Relaxed structures from a DFT study of the etch step *In + *PH2 + HCl(g) → *In-Cl + PH3(g) (HCl turning PH2 into PH3; once the site has reacted with 2 HCl) on bare InP(110)

They can include metastable forms and reference structures, such as a clean host or a free molecule. Learned potentials proposed many of the starting structures, and made any amorphous part.

A slab (ClHIn30P30), relaxed in r2SCAN+rVV10 with the first 24 atoms held:
62
Lattice="12.4857 0 0 0 11.7716 0 0 0 22.5" pbc="T T F"
P 2.082 1.655 6
P 6.243 1.657 6.001
P 10.404 1.655 6
P 2.081 7.543 6.002
P 6.243 7.545 6.001
P 10.405 7.543 6.002
In 0 0.414 6.651
In 4.163 0.413 6.651
In 8.323 0.413 6.651
In 0 6.3 6.651
In 4.162 6.301 6.651
In 8.323 6.301 6.651
In 2.083 2.927 8.23
In 6.243 2.928 8.231
In 10.403 2.927 8.23
In 2.08 8.813 8.234
In 6.243 8.815 8.232
In 10.406 8.813 8.234
P 0 4.403 8.308
P 4.162 4.407 8.311
P 8.323 4.407 8.311
P 0 10.293 8.313
P 4.161 10.292 8.313
P 8.325 10.292 8.313
In 4.144 0.017 10.379
In 8.343 0.014 10.384
In 12.477 0.001 10.4
P 2.07 1.515 10.399
P 6.242 1.489 10.37
P 10.411 1.519 10.402
In 4.168 5.895 10.404
In 8.333 5.906 10.394
In 12.481 5.87 10.405
P 2.074 7.373 10.378
P 6.247 7.399 10.389
P 10.418 7.389 10.38
In 6.282 3.035 12.408
P 4.161 10.239 12.412
P 8.338 10.26 12.437
In 2.083 2.949 12.545
P 4.161 4.433 12.516
P 12.481 4.414 12.512
P 8.341 4.48 12.477
In 2.057 8.78 12.533
P 12.465 10.265 12.464
In 10.376 2.961 12.55
In 10.392 8.729 12.58
In 6.267 8.754 12.586
In 3.943 0.276 14.093
In 8.561 0.302 14.128
In 12.479 0.384 14.114
In 12.441 6.322 14.19
In 4.18 6.351 14.19
P 6.244 1.349 14.405
In 8.281 6.067 14.514
P 2.045 1.672 14.807
P 10.462 1.698 14.826
P 10.361 7.534 14.813
P 2.063 7.558 14.78
P 6.248 7.587 14.811
H 6.259 2.235 15.509
Cl 8.058 4.341 16.199

A slab (ClHIn30P30), relaxed in r2SCAN+rVV10 with the first 24 atoms held:
62
Lattice="12.4857 0 0 0 11.7716 0 0 0 22.5" pbc="T T F"
P 2.082 1.655 6
P 6.243 1.657 6.001
P 10.404 1.655 6
P 2.081 7.543 6.002
P 6.243 7.545 6.001
P 10.405 7.543 6.002
In 0 0.414 6.651
In 4.163 0.413 6.651
In 8.323 0.413 6.651
In 0 6.3 6.651
In 4.162 6.301 6.651
In 8.323 6.301 6.651
In 2.083 2.927 8.23
In 6.243 2.928 8.231
In 10.403 2.927 8.23
In 2.08 8.813 8.234
In 6.243 8.815 8.232
In 10.406 8.813 8.234
P 0 4.403 8.308
P 4.162 4.407 8.311
P 8.323 4.407 8.311
P 0 10.293 8.313
P 4.161 10.292 8.313
P 8.325 10.292 8.313
In 0.008 0 10.403
In 8.334 0.006 10.388
P 2.08 1.506 10.384
P 6.239 1.482 10.361
P 10.41 1.499 10.389
In 0.006 5.877 10.394
In 4.159 5.908 10.391
In 8.323 5.91 10.386
P 2.071 7.395 10.39
P 6.241 7.408 10.406
P 10.418 7.388 10.383
In 4.143 11.77 10.408
In 6.223 2.994 12.414
P 8.327 10.251 12.443
In 10.417 2.926 12.532
P 0.021 4.379 12.463
P 4.14 4.431 12.486
P 8.335 4.402 12.461
In 10.433 8.797 12.538
P 0.009 10.306 12.499
P 4.148 10.321 12.482
In 2.106 2.878 12.563
In 2.096 8.811 12.551
In 6.197 8.815 12.587
In 8.505 0.317 14.115
In 0.005 6.282 14.111
In 8.319 6.307 14.109
In 0.028 0.426 14.177
In 4.151 6.334 14.161
P 6.211 1.361 14.404
In 3.938 0.046 14.538
P 2.066 1.705 14.819
P 10.43 1.691 14.808
P 2.056 7.549 14.788
P 6.257 7.54 14.807
P 10.41 7.526 14.763
H 6.348 2.226 15.517
Cl 4.214 10.414 16.435

A slab (Cl2H2In30P30), relaxed in r2SCAN+rVV10 with the first 24 atoms held:
64
Lattice="12.4857 0 0 0 11.7716 0 0 0 22.5" pbc="T T F"
P 2.082 1.655 6
P 6.243 1.657 6.001
P 10.404 1.655 6
P 2.081 7.543 6.002
P 6.243 7.545 6.001
P 10.405 7.543 6.002
In 0 0.414 6.651
In 4.163 0.413 6.651
In 8.323 0.413 6.651
In 0 6.3 6.651
In 4.162 6.301 6.651
In 8.323 6.301 6.651
In 2.083 2.927 8.23
In 6.243 2.928 8.231
In 10.403 2.927 8.23
In 2.08 8.813 8.234
In 6.243 8.815 8.232
In 10.406 8.813 8.234
P 0 4.403 8.308
P 4.162 4.407 8.311
P 8.323 4.407 8.311
P 0 10.293 8.313
P 4.161 10.292 8.313
P 8.325 10.292 8.313
P 6.233 1.434 10.337
In 8.382 5.966 10.345
P 2.071 1.482 10.371
P 10.413 1.481 10.383
In 12.483 5.848 10.416
In 4.13 5.943 10.361
P 2.043 7.404 10.394
P 6.247 7.394 10.385
P 10.456 7.435 10.4
In 0.002 11.741 10.43
In 8.354 11.76 10.408
In 4.115 11.737 10.453
In 6.279 3.196 12.127
P 4.123 4.428 12.413
P 8.424 4.456 12.392
In 2.126 2.83 12.55
P 12.483 4.29 12.456
P 4.139 10.289 12.549
P 8.29 10.296 12.481
In 10.391 2.813 12.579
In 2.069 8.781 12.586
In 6.208 8.797 12.551
In 10.409 8.84 12.579
P 0.014 10.321 12.561
In 12.453 6.204 14.081
In 4.131 6.28 14.125
In 8.311 6.301 14.102
In 0.071 0.43 14.291
Cl 6.525 2.093 14.363
In 8.388 0.097 14.472
P 2.18 1.707 14.817
P 2.022 7.439 14.775
P 6.225 7.502 14.772
P 10.405 7.499 14.767
In 3.85 11.551 14.773
P 10.372 1.608 14.859
P 6.289 11.252 15.901
Cl 2.809 10.266 16.526
H 6.345 10.053 16.642
H 6.326 0.41 16.965

A slab (Cl2H2In30P30), relaxed in r2SCAN+rVV10 with the first 24 atoms held:
64
Lattice="12.4857 0 0 0 11.7716 0 0 0 22.5" pbc="T T F"
P 2.082 1.655 6
P 6.243 1.657 6.001
P 10.404 1.655 6
P 2.081 7.543 6.002
P 6.243 7.545 6.001
P 10.405 7.543 6.002
In 0 0.414 6.651
In 4.163 0.413 6.651
In 8.323 0.413 6.651
In 0 6.3 6.651
In 4.162 6.301 6.651
In 8.323 6.301 6.651
In 2.083 2.927 8.23
In 6.243 2.928 8.231
In 10.403 2.927 8.23
In 2.08 8.813 8.234
In 6.243 8.815 8.232
In 10.406 8.813 8.234
P 0 4.403 8.308
P 4.162 4.407 8.311
P 8.323 4.407 8.311
P 0 10.293 8.313
P 4.161 10.292 8.313
P 8.325 10.292 8.313
In 8.343 0.016 10.392
P 2.083 1.498 10.379
P 6.242 1.482 10.375
P 10.418 1.49 10.376
In 0.013 5.864 10.396
In 4.152 5.923 10.381
In 8.314 5.902 10.393
P 2.062 7.402 10.39
P 6.24 7.415 10.416
P 10.42 7.361 10.355
In 0.014 11.76 10.407
In 4.146 11.763 10.419
In 6.253 3.043 12.383
P 8.313 10.249 12.413
In 2.092 2.885 12.542
In 10.4 2.871 12.532
P 4.132 4.428 12.454
P 8.364 4.419 12.487
P 12.481 4.362 12.457
In 10.419 8.763 12.49
P 4.149 10.313 12.496
P 12.479 10.307 12.51
In 2.085 8.807 12.56
In 6.2 8.797 12.627
In 4.138 6.312 14.147
In 12.481 6.27 14.098
In 0.038 0.45 14.177
In 8.312 6.332 14.15
In 8.978 11.511 14.449
P 5.85 1.694 14.56
In 3.842 11.758 14.567
P 10.418 7.55 14.747
P 2.052 1.73 14.81
P 10.429 1.689 14.812
P 2.046 7.528 14.783
P 6.222 7.518 14.842
H 7.033 1.275 15.215
H 5.496 2.702 15.484
Cl 8.072 10.518 16.376
Cl 4.064 10.351 16.451

A slab (Cl2H2In30P30), relaxed in r2SCAN+rVV10 with the first 24 atoms held:
64
Lattice="12.4857 0 0 0 11.7716 0 0 0 25" pbc="T T F"
P 2.082 1.655 6
P 6.243 1.657 6.001
P 10.404 1.655 6
P 2.081 7.543 6.002
P 6.243 7.545 6.001
P 10.405 7.543 6.002
In 0 0.414 6.651
In 4.163 0.413 6.651
In 8.323 0.413 6.651
In 0 6.3 6.651
In 4.162 6.301 6.651
In 8.323 6.301 6.651
In 2.083 2.927 8.23
In 6.243 2.928 8.231
In 10.403 2.927 8.23
In 2.08 8.813 8.234
In 6.243 8.815 8.232
In 10.406 8.813 8.234
P 0 4.403 8.308
P 4.162 4.407 8.311
P 8.323 4.407 8.311
P 0 10.293 8.313
P 4.161 10.292 8.313
P 8.325 10.292 8.313
P 6.233 1.434 10.338
In 8.382 5.966 10.345
P 2.071 1.482 10.371
P 10.413 1.48 10.384
In 12.481 5.849 10.415
In 4.129 5.944 10.359
P 2.042 7.404 10.394
P 6.247 7.394 10.385
P 10.455 7.436 10.401
In 0.002 11.741 10.43
In 8.354 11.76 10.407
In 4.115 11.737 10.452
In 6.278 3.197 12.126
P 4.122 4.428 12.411
P 8.425 4.456 12.391
In 2.123 2.833 12.548
P 12.48 4.29 12.456
P 4.138 10.288 12.549
P 8.288 10.294 12.481
In 10.39 2.81 12.58
In 2.068 8.782 12.587
In 6.207 8.796 12.551
In 10.408 8.84 12.581
P 0.013 10.322 12.563
In 12.452 6.202 14.082
In 4.133 6.276 14.125
In 8.311 6.299 14.103
In 0.071 0.43 14.294
Cl 6.524 2.094 14.363
In 8.383 0.096 14.471
P 2.178 1.711 14.815
P 2.023 7.435 14.774
P 6.224 7.5 14.772
P 10.405 7.497 14.768
In 3.845 11.553 14.77
P 10.369 1.604 14.86
P 6.281 11.252 15.899
Cl 2.778 10.267 16.51
H 6.339 10.051 16.64
H 6.32 0.405 16.967

A slab (Cl3H3In30P30), relaxed in r2SCAN+rVV10 with the first 24 atoms held:
66
Lattice="12.4857 0 0 0 11.7716 0 0 0 25" pbc="T T F"
P 2.082 1.655 6
P 6.243 1.657 6.001
P 10.404 1.655 6
P 2.081 7.543 6.002
P 6.243 7.545 6.001
P 10.405 7.543 6.002
In 0 0.414 6.651
In 4.163 0.413 6.651
In 8.323 0.413 6.651
In 0 6.3 6.651
In 4.162 6.301 6.651
In 8.323 6.301 6.651
In 2.083 2.927 8.23
In 6.243 2.928 8.231
In 10.403 2.927 8.23
In 2.08 8.813 8.234
In 6.243 8.815 8.232
In 10.406 8.813 8.234
P 0 4.403 8.308
P 4.162 4.407 8.311
P 8.323 4.407 8.311
P 0 10.293 8.313
P 4.161 10.292 8.313
P 8.325 10.292 8.313
P 6.232 1.437 10.336
In 8.382 5.962 10.346
P 2.069 1.489 10.383
P 10.413 1.49 10.383
In 0.001 5.837 10.425
In 4.121 5.936 10.364
P 2.041 7.404 10.393
P 6.244 7.385 10.379
P 10.458 7.426 10.401
In 4.112 11.745 10.446
In 12.484 11.748 10.424
In 8.358 11.767 10.405
In 6.268 3.212 12.114
P 4.101 4.42 12.42
P 8.422 4.449 12.39
P 0.01 4.292 12.484
In 6.221 8.79 12.539
P 0 10.349 12.541
P 4.143 10.272 12.534
P 8.297 10.293 12.473
In 2.116 2.791 12.595
In 10.401 2.809 12.586
In 2.036 8.8 12.57
In 10.425 8.842 12.574
In 12.442 6.22 14.098
In 4.131 6.286 14.112
In 8.311 6.294 14.095
Cl 6.458 2.041 14.327
In 8.423 0.105 14.448
In 0.03 0.295 14.461
In 3.948 11.614 14.703
P 2.025 7.459 14.761
P 6.223 7.5 14.764
P 10.39 7.506 14.77
P 2.174 1.642 14.855
P 10.368 1.637 14.857
P 6.328 11.238 15.893
Cl 0.017 10.408 16.448
H 6.367 10.037 16.633
H 1.539 10.302 16.574
Cl 3.109 10.206 16.719
H 6.339 0.391 16.959

A slab (Cl3H3In30P30), relaxed in r2SCAN+rVV10 with the first 24 atoms held:
66
Lattice="12.4857 0 0 0 11.7716 0 0 0 25" pbc="T T F"
P 2.082 1.655 6
P 6.243 1.657 6.001
P 10.404 1.655 6
P 2.081 7.543 6.002
P 6.243 7.545 6.001
P 10.405 7.543 6.002
In 0 0.414 6.651
In 4.163 0.413 6.651
In 8.323 0.413 6.651
In 0 6.3 6.651
In 4.162 6.301 6.651
In 8.323 6.301 6.651
In 2.083 2.927 8.23
In 6.243 2.928 8.231
In 10.403 2.927 8.23
In 2.08 8.813 8.234
In 6.243 8.815 8.232
In 10.406 8.813 8.234
P 0 4.403 8.308
P 4.162 4.407 8.311
P 8.323 4.407 8.311
P 0 10.293 8.313
P 4.161 10.292 8.313
P 8.325 10.292 8.313
P 6.238 1.415 10.331
In 4.142 5.967 10.337
P 2.064 1.469 10.351
P 10.41 1.485 10.399
In 12.462 5.862 10.405
In 8.387 5.957 10.356
P 2.037 7.4 10.391
P 6.258 7.408 10.39
P 10.444 7.451 10.414
In 4.111 11.733 10.45
In 8.362 11.748 10.423
In 12.473 11.733 10.435
In 6.303 3.176 12.116
P 12.472 4.299 12.438
P 4.158 4.425 12.352
P 8.448 4.426 12.396
In 2.126 2.882 12.469
P 8.284 10.282 12.513
In 10.414 2.768 12.634
In 2.035 8.773 12.583
In 6.198 8.799 12.567
In 10.43 8.85 12.61
P 4.107 10.284 12.553
P 0.015 10.351 12.571
In 0.009 6.182 14.093
In 4.171 6.229 14.087
In 8.331 6.278 14.094
Cl 6.478 2.051 14.358
In 8.348 0.051 14.529
In 0.155 0.336 14.469
In 3.699 11.668 14.68
P 2.164 1.891 14.76
P 2.083 7.4 14.764
P 6.239 7.471 14.771
P 10.432 7.454 14.769
P 10.375 1.549 14.9
P 6.072 11.227 15.899
Cl 1.692 10.551 16.024
H 6.076 10.041 16.669
Cl 9.861 10.214 16.898
H 6.098 0.387 16.961
H 9.961 11.38 17.433

A slab (Cl2H2In30P30), relaxed in r2SCAN+rVV10 with the first 24 atoms held:
64
Lattice="12.4857 0 0 0 11.7716 0 0 0 25" pbc="T T F"
P 2.082 1.655 6
P 6.243 1.657 6.001
P 10.404 1.655 6
P 2.081 7.543 6.002
P 6.243 7.545 6.001
P 10.405 7.543 6.002
In 0 0.414 6.651
In 4.163 0.413 6.651
In 8.323 0.413 6.651
In 0 6.3 6.651
In 4.162 6.301 6.651
In 8.323 6.301 6.651
In 2.083 2.927 8.23
In 6.243 2.928 8.231
In 10.403 2.927 8.23
In 2.08 8.813 8.234
In 6.243 8.815 8.232
In 10.406 8.813 8.234
P 0 4.403 8.308
P 4.162 4.407 8.311
P 8.323 4.407 8.311
P 0 10.293 8.313
P 4.161 10.292 8.313
P 8.325 10.292 8.313
P 6.247 1.448 10.338
P 2.073 1.498 10.379
P 10.415 1.489 10.368
In 4.159 5.913 10.391
In 8.332 5.913 10.389
In 12.483 5.878 10.395
P 2.069 7.39 10.385
P 6.245 7.409 10.412
P 10.417 7.4 10.391
In 0.003 11.756 10.413
In 4.131 11.768 10.403
In 8.357 11.754 10.426
In 6.241 3.069 12.262
In 2.076 2.886 12.539
In 10.406 2.852 12.537
P 4.13 4.415 12.484
P 8.364 4.397 12.471
P 12.476 4.372 12.452
In 2.082 8.806 12.54
In 10.394 8.823 12.547
P 0.005 10.313 12.523
P 4.171 10.285 12.451
P 8.325 10.329 12.519
In 6.266 8.819 12.598
In 0 6.274 14.101
In 8.331 6.298 14.137
In -0.001 0.464 14.191
In 4.161 6.324 14.154
Cl 6.224 1.455 14.289
In 3.845 0.012 14.45
In 8.642 11.675 14.667
P 2.079 1.727 14.81
P 10.405 1.705 14.794
P 2.062 7.538 14.773
P 6.257 7.517 14.809
P 10.418 7.529 14.767
H 7.587 9.525 16.393
Cl 4.558 10.616 16.37
P 8.082 10.749 16.921
H 9.425 10.267 16.987

A slab (Cl3In30P29), relaxed in r2SCAN+rVV10 with the first 24 atoms held:
62
Lattice="12.4857 0 0 0 11.7716 0 0 0 25" pbc="T T F"
P 2.08 1.66 6
P 6.24 1.66 6
P 10.4 1.66 6
P 2.08 7.54 6
P 10.4 7.54 6
P 6.24 7.55 6
In 0 0.41 6.65
In 4.16 0.41 6.65
In 8.32 0.41 6.65
In 0 6.3 6.65
In 4.16 6.3 6.65
In 8.32 6.3 6.65
In 2.08 2.93 8.23
In 6.24 2.93 8.23
In 10.4 2.93 8.23
In 2.08 8.81 8.23
In 6.24 8.81 8.23
In 10.41 8.81 8.23
P 0 4.4 8.31
P 4.16 4.41 8.31
P 8.32 4.41 8.31
P 0 10.29 8.31
P 4.16 10.29 8.31
P 8.32 10.29 8.31
P 6.243 1.45 10.34
P 2.07 1.496 10.373
P 10.411 1.495 10.372
In -0.001 5.878 10.394
In 4.16 5.913 10.395
In 8.324 5.916 10.392
P 2.068 7.393 10.385
P 6.241 7.414 10.418
P 10.417 7.395 10.386
In 4.128 11.765 10.402
In 8.355 11.761 10.403
In 12.484 11.757 10.411
In 6.24 3.066 12.268
P -0.001 4.372 12.447
In 2.081 2.882 12.531
In 10.404 2.882 12.529
P 4.13 4.414 12.491
P 8.353 4.412 12.486
In 2.077 8.802 12.547
In 10.408 8.804 12.548
P 0 10.318 12.525
P 4.161 10.292 12.455
P 8.323 10.291 12.457
In 6.241 8.812 12.619
In 12.479 6.27 14.099
In 12.483 0.464 14.196
In 4.163 6.325 14.164
In 8.315 6.321 14.157
Cl 6.244 1.419 14.292
In 3.806 11.752 14.477
In 8.674 11.758 14.477
P 2.071 1.736 14.805
P 10.411 1.741 14.804
P 2.055 7.532 14.773
P 6.243 7.539 14.84
P 10.422 7.528 14.772
Cl 4.365 10.541 16.403
Cl 8.135 10.538 16.405

A slab (Cl3In30P29), relaxed in r2SCAN+rVV10 with the first 24 atoms held:
62
Lattice="12.4857 0 0 0 11.7716 0 0 0 25" pbc="T T F"
P 2.08 1.66 6
P 6.24 1.66 6
P 10.4 1.66 6
P 2.08 7.54 6
P 10.4 7.54 6
P 6.24 7.55 6
In 0 0.41 6.65
In 4.16 0.41 6.65
In 8.32 0.41 6.65
In 0 6.3 6.65
In 4.16 6.3 6.65
In 8.32 6.3 6.65
In 2.08 2.93 8.23
In 6.24 2.93 8.23
In 10.4 2.93 8.23
In 2.08 8.81 8.23
In 6.24 8.81 8.23
In 10.41 8.81 8.23
P 0 4.4 8.31
P 4.16 4.41 8.31
P 8.32 4.41 8.31
P 0 10.29 8.31
P 4.16 10.29 8.31
P 8.32 10.29 8.31
P 6.233 1.438 10.331
P 2.061 1.5 10.373
P 10.413 1.498 10.384
In 0.01 5.87 10.405
In 4.149 5.914 10.394
In 8.339 5.935 10.376
P 2.067 7.4 10.392
P 6.24 7.415 10.415
P 10.431 7.402 10.39
In 4.108 11.76 10.41
In 8.352 11.767 10.387
In 12.484 11.751 10.417
In 6.252 3.111 12.207
P 8.385 4.403 12.434
P 8.309 10.221 12.441
In 10.466 2.905 12.534
P 0.045 4.389 12.489
P 4.117 4.393 12.47
P 4.126 10.302 12.48
P 12.482 10.378 12.529
In 2.081 2.814 12.575
In 2.025 8.819 12.558
In 6.167 8.787 12.628
In 10.48 8.802 12.564
In 8.757 0.239 14.068
In 4.145 6.294 14.145
In 8.326 6.287 14.107
Cl 6.386 1.472 14.234
In 0.004 6.299 14.154
In 3.79 11.739 14.536
In 0.025 0.229 14.567
P 2.083 1.727 14.85
P 10.447 1.782 14.841
P 2.083 7.548 14.79
P 6.249 7.485 14.817
P 10.394 7.521 14.782
Cl 12.418 10.38 16.319
Cl 4.932 10.711 16.318

A slab (Cl3In30P29), relaxed in r2SCAN+rVV10 with the first 24 atoms held:
62
Lattice="12.4857 0 0 0 11.7716 0 0 0 25" pbc="T T F"
P 2.082 1.655 6
P 6.243 1.657 6.001
P 10.404 1.655 6
P 2.081 7.543 6.002
P 6.243 7.545 6.001
P 10.405 7.543 6.002
In 0 0.414 6.651
In 4.163 0.413 6.651
In 8.323 0.413 6.651
In 0 6.3 6.651
In 4.162 6.301 6.651
In 8.323 6.301 6.651
In 2.083 2.927 8.23
In 6.243 2.928 8.231
In 10.403 2.927 8.23
In 2.08 8.813 8.234
In 6.243 8.815 8.232
In 10.406 8.813 8.234
P 0 4.403 8.308
P 4.162 4.407 8.311
P 8.323 4.407 8.311
P 0 10.293 8.313
P 4.161 10.292 8.313
P 8.325 10.292 8.313
P 6.227 1.419 10.328
P 2.068 1.477 10.349
P 10.407 1.492 10.395
In 0 5.882 10.389
In 4.173 5.944 10.367
In 8.341 5.939 10.381
P 2.065 7.396 10.388
P 6.25 7.447 10.432
P 10.428 7.412 10.39
In 12.478 11.747 10.416
In 8.345 11.761 10.389
In 4.104 11.722 10.464
In 6.313 3.093 12.199
P 0.054 4.367 12.439
P 4.189 4.397 12.402
P 8.424 4.418 12.448
P 8.283 10.216 12.448
In 2.145 2.864 12.485
P 12.482 10.364 12.53
In 10.481 2.888 12.559
In 2.034 8.786 12.57
In 10.459 8.809 12.564
P 4.066 10.337 12.602
In 6.115 8.818 12.665
In 8.703 0.247 14.067
In 0.024 6.238 14.123
In 4.183 6.229 14.125
In 8.336 6.308 14.125
Cl 6.472 1.546 14.248
In 0.11 0.359 14.424
P 2.088 1.907 14.778
P 2.109 7.445 14.77
P 6.244 7.472 14.834
P 10.438 7.509 14.772
In 3.472 11.604 14.792
P 10.461 1.713 14.879
Cl 1.28 10.526 16.008
Cl 5.09 10.853 16.343
